Relaxed structures: Im-3m Na(100) on Pm-3m BaMoO3(100)

1 cell of Na(100) on 1 of BaMoO3(100), with [010] along [010]; the film is strained by −3.7% and −3.7% in the plane and +6.0% along its normal. The learned potential PET-MAD placed the film on the substrate, for up to three pairs of terminations. DFT then relaxed up to 6 Å on each side of the interface, with the rest of the substrate held and the rest of the film rigid, and the same atoms of each slab alone.

The interface (Ba3Mo3Na6O9), relaxed in r2SCAN+rVV10:
21
Lattice="4.0299 0 0 0 4.0299 0 0 0 35.84" pbc="T T F"
O 2.015 2.011 6.602
Ba 0.002 4.027 6.684
O 0.001 2.013 8.595
Mo 2.015 2.013 8.612
O 2.018 4.027 8.594
O 2.017 2.016 10.647
Ba 4.027 4.026 10.65
O 2.015 0 12.639
O 0 2.014 12.639
Mo 2.015 2.015 12.635
O 2.015 2.015 14.621
Ba 0 0 14.706
O 2.016 0.001 16.749
O 0.001 2.016 16.749
Mo 2.016 2.016 16.71
Na 0.001 0.003 18.196
Na 2.019 2.025 20.415
Na 0.007 0.016 22.797
Na 2.024 2.034 25.113
Na 0.001 0.007 27.32
Na 2.017 2.025 29.561

The strained slab of Im-3m Na(100) alone (Na6), relaxed in r2SCAN+rVV10:
6
Lattice="4.0299 0 0 0 4.0299 0 0 0 25.6" pbc="T T F"
Na 0.014 0.023 7.221
Na 2.027 2.035 9.441
Na 0.01 0.025 11.68
Na 2.026 2.041 13.919
Na 0.002 0.015 16.126
Na 2.019 2.033 18.366

The interface (Ba3Mo3Na6O9), relaxed in r2SCAN+rVV10:
21
Lattice="4.0299 0 0 0 4.0299 0 0 0 38.4" pbc="T T F"
O 0.001 2.014 7.488
O 2.017 4.027 7.486
Mo 2.016 2.017 7.573
Ba 4.028 4.029 9.441
O 2.017 2.012 9.505
O 0.001 2.014 11.523
Mo 2.015 2.015 11.535
O 2.018 4.029 11.522
Ba 0 0 13.525
O 2.015 2.015 13.5
O 2.015 0.001 15.564
O 0 2.015 15.564
Mo 2.015 2.016 15.57
Ba 0 0.001 17.508
O 2.015 2.016 17.615
Na 2.014 2.017 19.953
Na 4.027 0.003 22.108
Na 2.01 2.018 24.401
Na 4.025 0.003 26.682
Na 2.001 2.007 28.889
Na 4.018 4.025 31.129
